Relaxed structures from a DFT study of these cases:
- the H-S pair (interstitial H and S on Cu's site) in Cu (Fm-3m); 108-site supercell
- interstitial H in Cu (Fm-3m); 108-site supercell
- S on Cu's site in Cu (Fm-3m); 108-site supercell

They can include metastable forms, forms that only their symmetry keeps from distorting, and reference structures, such as a clean host or a free molecule. Many lattices were held, and may come from another functional. Learned potentials proposed many of the starting structures, and made any amorphous part.

A supercell with interstitial H and S in place of Cu (107 Cu, 1 H and 1 S atoms), relaxed in r2SCAN:
109
Lattice="0 0 10.7158 10.7158 0 0 0 10.7158 0" pbc="T T T"
Cu 5.358 1.775 0.006
Cu 3.592 3.572 0.007
Cu 7.124 3.572 0.007
Cu 5.358 5.369 0.006
Cu 3.574 7.146 0.002
Cu 7.142 7.146 0.002
Cu 0 7.164 0.007
Cu 1.797 8.93 0.006
Cu 5.358 8.93 0.007
Cu 8.919 8.93 0.006
Cu 0 10.695 0.007
Cu 3.574 10.714 0.002
Cu 7.142 10.714 0.002
Cu 1.787 0.004 1.788
Cu 8.929 0.004 1.788
Cu 0 1.743 1.846
Cu 3.568 1.785 1.788
Cu 7.148 1.785 1.788
Cu 1.829 3.572 1.846
Cu 5.358 3.572 1.8
Cu 8.887 3.572 1.846
Cu 0 5.401 1.846
Cu 3.568 5.359 1.788
Cu 7.148 5.359 1.788
Cu 1.787 7.14 1.788
Cu 5.358 7.146 1.786
Cu 8.929 7.14 1.788
Cu 0 8.93 1.8
Cu 3.574 8.93 1.786
Cu 7.142 8.93 1.786
Cu 5.358 10.714 1.786
H 0 3.572 2.011
Cu 1.811 1.761 3.601
Cu 5.358 1.776 3.566
Cu 8.905 1.761 3.601
Cu 3.591 3.572 3.596
Cu 7.125 3.572 3.596
Cu 1.811 5.383 3.601
Cu 5.358 5.368 3.566
Cu 8.905 5.383 3.601
Cu 0 7.163 3.596
Cu 3.583 7.155 3.566
Cu 7.133 7.155 3.566
Cu 1.796 8.93 3.566
Cu 5.358 8.93 3.565
Cu 8.92 8.93 3.566
Cu 0 10.697 3.596
Cu 3.583 10.705 3.566
Cu 7.133 10.705 3.566
Cu 0 3.572 3.667
Cu 0 1.757 5.37
Cu 3.594 1.769 5.355
Cu 7.121 1.769 5.355
Cu 1.815 3.572 5.37
Cu 5.358 3.572 5.358
Cu 8.901 3.572 5.37
Cu 0 5.387 5.37
Cu 3.594 5.375 5.355
Cu 7.121 5.375 5.355
Cu 1.803 7.166 5.355
Cu 5.358 7.158 5.352
Cu 8.913 7.166 5.355
Cu 0 8.93 5.358
Cu 3.586 8.93 5.352
Cu 7.13 8.93 5.352
Cu 1.803 10.693 5.355
Cu 5.358 10.702 5.352
Cu 8.913 10.693 5.355
Cu 1.81 1.762 7.117
Cu 5.358 1.769 7.14
Cu 8.905 1.762 7.117
Cu 0 3.572 7.077
Cu 3.601 3.572 7.127
Cu 7.115 3.572 7.127
Cu 1.81 5.382 7.117
Cu 5.358 5.374 7.14
Cu 8.905 5.382 7.117
Cu 0 7.173 7.127
Cu 3.586 7.158 7.142
Cu 7.13 7.158 7.142
Cu 1.803 8.93 7.14
Cu 5.358 8.93 7.144
Cu 8.913 8.93 7.14
Cu 0 10.687 7.127
Cu 3.586 10.702 7.142
Cu 7.13 10.702 7.142
Cu 0 1.716 8.847
Cu 1.856 3.572 8.847
Cu 8.859 3.572 8.847
Cu 0 5.428 8.847
Cu 3.584 1.774 8.926
Cu 7.132 1.774 8.926
Cu 5.358 3.572 8.926
Cu 3.584 5.37 8.926
Cu 7.132 5.37 8.926
Cu 1.798 7.156 8.926
Cu 5.358 7.152 8.936
Cu 8.918 7.156 8.926
Cu 0 8.93 8.926
Cu 3.58 8.93 8.936
Cu 7.136 8.93 8.936
Cu 1.798 10.704 8.926
Cu 5.358 10.708 8.936
Cu 8.918 10.704 8.926
S 0 3.572 10.235
Cu 1.791 1.781 10.714
Cu 8.925 1.781 10.714
Cu 1.791 5.363 10.714
Cu 8.925 5.363 10.714

A supercell with interstitial H and S in place of Cu (107 Cu, 1 H and 1 S atoms), relaxed in r2SCAN:
109
Lattice="0 0 10.7158 10.7158 0 0 0 10.7158 0" pbc="T T T"
Cu 5.388 5.356 0.001
Cu 3.606 7.178 0.002
Cu 5.365 8.937 -0.001
Cu 1.785 8.96 0.001
Cu 5.366 -0.001 1.793
Cu 8.922 0 1.791
Cu 0 1.746 1.786
Cu 3.584 1.772 1.792
Cu 7.144 1.778 1.791
Cu 1.836 3.535 1.823
H 0.036 3.608 1.75
Cu 5.364 3.567 1.791
Cu 8.89 3.572 1.786
Cu 3.598 5.36 1.819
Cu 7.14 5.364 1.8
Cu 10.679 5.408 1.823
Cu 1.788 7.17 1.819
Cu 5.365 7.151 1.794
Cu 8.916 7.156 1.792
Cu 3.579 8.937 1.794
Cu 7.143 8.938 1.793
Cu 10.711 8.935 1.791
Cu 1.792 10.712 1.8
Cu 7.143 -0.001 3.579
Cu 10.711 0 3.58
Cu 1.798 1.76 3.598
Cu 5.366 1.781 3.577
Cu 8.921 1.777 3.581
Cu 0 3.572 3.612
Cu 3.584 3.566 3.586
Cu 7.144 3.567 3.58
Cu 1.795 5.367 3.609
Cu 5.368 5.361 3.585
Cu 8.904 5.37 3.598
Cu 3.581 7.153 3.581
Cu 7.141 7.156 3.58
Cu 10.71 7.156 3.586
Cu 1.789 8.94 3.585
Cu 5.364 8.936 3.578
Cu 8.925 8.938 3.577
Cu 3.584 10.713 3.58
Cu 5.367 0 5.358
Cu 8.923 -0.001 5.358
Cu 3.584 1.778 5.361
Cu 7.143 1.779 5.358
Cu 10.711 1.778 5.358
Cu 1.792 3.558 5.362
Cu 5.366 3.565 5.359
Cu 8.922 3.567 5.358
Cu 3.589 5.36 5.365
Cu 7.137 5.362 5.365
Cu 10.702 5.364 5.362
Cu 1.788 7.161 5.365
Cu 5.364 7.153 5.359
Cu 8.922 7.156 5.361
Cu 3.581 8.936 5.359
Cu 7.144 8.939 5.358
Cu 10.709 8.938 5.359
Cu 1.79 10.709 5.365
Cu 7.144 0 7.135
Cu 10.709 -0.001 7.136
Cu 1.789 1.773 7.134
Cu 5.364 1.78 7.138
Cu 8.925 1.781 7.136
Cu 3.579 3.564 7.137
Cu 7.143 3.565 7.136
Cu 10.711 3.567 7.138
Cu 1.785 5.356 7.113
Cu 5.365 5.359 7.137
Cu 8.917 5.361 7.134
Cu 3.58 7.152 7.137
Cu 7.143 7.153 7.138
Cu 10.708 7.151 7.137
Cu 1.787 8.937 7.137
Cu 5.364 8.936 7.138
Cu 8.924 8.936 7.138
Cu 3.581 10.715 7.138
Cu 3.581 1.777 8.92
Cu 7.141 1.778 8.917
Cu 10.71 1.772 8.918
Cu 1.788 3.539 8.904
Cu 5.365 3.564 8.923
Cu 8.916 3.566 8.918
Cu 3.606 5.356 8.896
Cu 7.137 5.36 8.913
Cu 10.683 5.36 8.904
Cu 1.784 7.178 8.896
Cu 5.365 7.152 8.922
Cu 8.921 7.153 8.92
Cu 3.58 8.937 8.922
Cu 7.143 8.936 8.92
Cu 10.708 8.937 8.923
Cu 1.788 10.709 8.913
Cu 5.364 10.715 8.92
Cu 8.922 10.713 8.917
S 1.875 5.447 10.627
Cu 1.795 1.749 10.707
Cu 5.368 1.773 10.713
Cu 8.904 1.76 10.704
Cu 3.598 3.539 10.714
Cu 10.679 3.535 10.666
Cu 7.14 3.558 10.709
Cu 8.893 5.367 10.707
Cu 7.137 7.161 10.713
Cu 10.683 7.17 10.714
Cu 8.917 8.94 10.713
Cu 3.589 10.709 10.713
Cu 7.137 10.709 10.711
Cu 10.702 10.712 10.709

A supercell with interstitial H and S in place of Cu (107 Cu, 1 H and 1 S atoms), relaxed in r2SCAN:
109
Lattice="0 0 10.7158 10.7158 0 0 0 10.7158 0" pbc="T T T"
Cu 1.811 8.955 0
Cu 8.905 8.955 0
Cu 1.796 0 1.791
Cu 5.358 0.004 1.792
Cu 8.92 0 1.791
Cu 0 1.744 1.798
Cu 3.579 1.78 1.791
Cu 7.137 1.78 1.791
H 0 3.564 1.777
Cu 1.826 3.571 1.79
Cu 5.358 3.565 1.793
Cu 8.89 3.571 1.79
Cu 0 5.394 1.822
Cu 3.582 5.359 1.791
Cu 7.134 5.359 1.791
Cu 5.358 7.146 1.799
Cu 1.823 7.152 1.821
Cu 8.893 7.152 1.821
Cu 3.581 8.935 1.791
Cu 7.135 8.935 1.791
Cu 0 8.956 1.813
Cu 0 0.005 3.587
Cu 3.581 0 3.578
Cu 7.135 0 3.578
Cu 1.803 1.775 3.584
Cu 5.358 1.783 3.579
Cu 8.913 1.775 3.584
Cu 0 3.565 3.616
Cu 3.579 3.567 3.581
Cu 7.137 3.567 3.581
Cu 1.805 5.366 3.59
Cu 5.358 5.352 3.579
Cu 8.911 5.366 3.59
Cu 3.589 7.148 3.588
Cu 7.126 7.148 3.588
Cu 0 7.154 3.606
Cu 1.794 8.937 3.58
Cu 5.358 8.937 3.579
Cu 8.921 8.937 3.58
Cu 1.796 0.002 5.361
Cu 5.358 0.003 5.36
Cu 8.92 0.002 5.361
Cu 0 1.78 5.359
Cu 3.582 1.782 5.361
Cu 7.134 1.782 5.361
Cu 1.798 3.566 5.358
Cu 5.358 3.563 5.359
Cu 8.918 3.566 5.358
Cu 0 5.352 5.358
Cu 3.583 5.353 5.362
Cu 7.133 5.353 5.362
Cu 5.358 7.145 5.365
Cu 1.803 7.15 5.363
Cu 8.913 7.15 5.363
Cu 0 8.945 5.362
Cu 3.579 8.936 5.361
Cu 7.137 8.936 5.361
Cu 0 0.009 7.134
Cu 3.578 0.002 7.14
Cu 7.138 0.002 7.14
Cu 1.794 1.783 7.137
Cu 5.358 1.782 7.136
Cu 8.922 1.783 7.137
Cu 0 3.561 7.131
Cu 3.578 3.565 7.139
Cu 7.138 3.565 7.139
Cu 5.358 5.35 7.141
Cu 1.793 5.353 7.134
Cu 8.923 5.353 7.134
Cu 0 7.147 7.111
Cu 3.582 7.145 7.137
Cu 7.134 7.145 7.137
Cu 1.792 8.936 7.139
Cu 5.358 8.935 7.14
Cu 8.924 8.936 7.139
Cu 1.794 0.001 8.922
Cu 5.358 0.002 8.921
Cu 8.922 0.001 8.922
Cu 0 1.781 8.913
Cu 3.581 1.782 8.92
Cu 7.135 1.782 8.92
Cu 1.797 3.566 8.922
Cu 5.358 3.564 8.92
Cu 8.919 3.566 8.922
Cu 0 5.33 8.892
Cu 3.58 5.354 8.92
Cu 7.136 5.354 8.92
Cu 1.814 7.147 8.898
Cu 5.358 7.144 8.917
Cu 8.902 7.147 8.898
Cu 3.578 8.934 8.924
Cu 7.138 8.934 8.924
Cu 0 8.96 8.899
Cu 0 0.026 10.71
Cu 3.585 0.004 10.712
Cu 7.13 0.004 10.712
Cu 1.81 1.774 10.706
Cu 5.358 1.783 10.714
Cu 8.906 1.774 10.706
Cu 0 3.541 10.674
Cu 3.583 3.563 10.709
Cu 7.133 3.563 10.709
Cu 1.823 5.344 10.707
Cu 5.358 5.347 10.712
Cu 8.893 5.344 10.707
S 0 7.121 10.671
Cu 3.602 7.149 10.715
Cu 7.114 7.149 10.715
Cu 5.358 8.942 10.714

A supercell with interstitial H and S in place of Cu (107 Cu, 1 H and 1 S atoms), relaxed in r2SCAN:
109
Lattice="0 0 10.7158 10.7158 0 0 0 10.7158 0" pbc="T T T"
Cu 5.354 1.771 0
Cu 3.606 3.57 0
Cu 7.102 3.56 0
Cu 1.826 5.386 0.002
Cu 5.357 5.369 0.004
Cu 3.584 7.158 0.005
Cu 7.11 7.166 0.007
Cu 1.814 8.947 0.004
Cu 5.351 8.939 0.004
Cu 8.908 8.945 0.007
Cu 0.001 10.678 0.001
Cu 3.581 10.715 0.001
Cu 7.129 10.711 0.002
S 0.059 3.481 0.059
Cu 8.822 5.345 0.059
Cu 0.054 7.225 0.054
Cu 1.798 -0.001 1.798
Cu 3.579 1.781 1.794
Cu 7.135 1.777 1.794
Cu 10.714 1.754 1.818
Cu 1.816 3.574 1.816
Cu 5.352 3.566 1.803
Cu 8.897 3.566 1.819
Cu 0.002 5.386 1.826
Cu 3.582 5.362 1.796
Cu 7.12 5.36 1.812
Cu 1.807 7.154 1.807
Cu 5.353 7.152 1.801
Cu 8.918 7.157 1.811
Cu 0.004 8.947 1.814
Cu 3.583 8.936 1.799
Cu 7.136 8.932 1.798
Cu 5.358 10.713 1.796
Cu 8.92 10.712 1.796
Cu 1.794 1.781 3.579
Cu 5.357 1.777 3.579
Cu 8.922 1.778 3.579
Cu 0 3.57 3.606
Cu 3.579 3.567 3.579
Cu 7.13 3.564 3.584
Cu 1.796 5.362 3.582
Cu 5.353 5.36 3.581
Cu 8.924 5.36 3.58
Cu 7.134 7.149 3.584
Cu 0.005 7.158 3.584
Cu 3.581 7.15 3.581
Cu 1.799 8.936 3.583
Cu 5.358 8.933 3.582
Cu 8.922 8.934 3.585
Cu 0.001 10.715 3.581
Cu 3.58 10.715 3.58
Cu 7.137 10.712 3.579
Cu 0 1.771 5.354
Cu 3.579 1.777 5.357
Cu 7.137 1.776 5.358
Cu 1.803 3.566 5.352
Cu 5.355 3.565 5.355
Cu 8.912 3.565 5.352
Cu 0.004 5.369 5.357
Cu 3.581 5.36 5.353
Cu 7.133 5.359 5.352
Cu 5.357 7.15 5.357
Cu 8.922 7.149 5.357
Cu 1.801 7.152 5.353
Cu 0.004 8.939 5.351
Cu 3.582 8.933 5.358
Cu 7.135 8.932 5.357
Cu 1.796 10.713 5.358
Cu 5.359 10.71 5.359
Cu 8.922 10.711 5.359
Cu 1.794 1.777 7.135
Cu 5.358 1.776 7.137
Cu 8.922 1.777 7.136
Cu 0 3.56 7.102
Cu 3.584 3.564 7.13
Cu 7.13 3.567 7.13
Cu 1.812 5.36 7.12
Cu 5.352 5.359 7.133
Cu 8.918 5.353 7.119
Cu 3.584 7.149 7.134
Cu 7.131 7.144 7.131
Cu 0.007 7.166 7.11
Cu 1.798 8.932 7.136
Cu 5.357 8.932 7.135
Cu 8.924 8.934 7.13
Cu 0.002 10.711 7.129
Cu 3.579 10.712 7.137
Cu 7.137 10.71 7.137
Cu 0.059 5.345 8.822
Cu 3.579 1.778 8.922
Cu 7.136 1.777 8.922
Cu 10.714 1.755 8.898
Cu 1.819 3.566 8.897
Cu 5.352 3.565 8.912
Cu 8.9 3.561 8.9
Cu 3.58 5.36 8.924
Cu 7.119 5.353 8.918
Cu 5.357 7.149 8.922
Cu 1.811 7.157 8.918
Cu 8.885 7.178 8.885
Cu 0.007 8.945 8.908
Cu 3.585 8.934 8.922
Cu 7.13 8.934 8.924
Cu 1.796 10.712 8.92
Cu 5.359 10.711 8.922
Cu 8.922 10.706 8.922
H 9.849 6.225 9.849
Cu 1.818 1.754 10.714
Cu 8.898 1.755 10.714
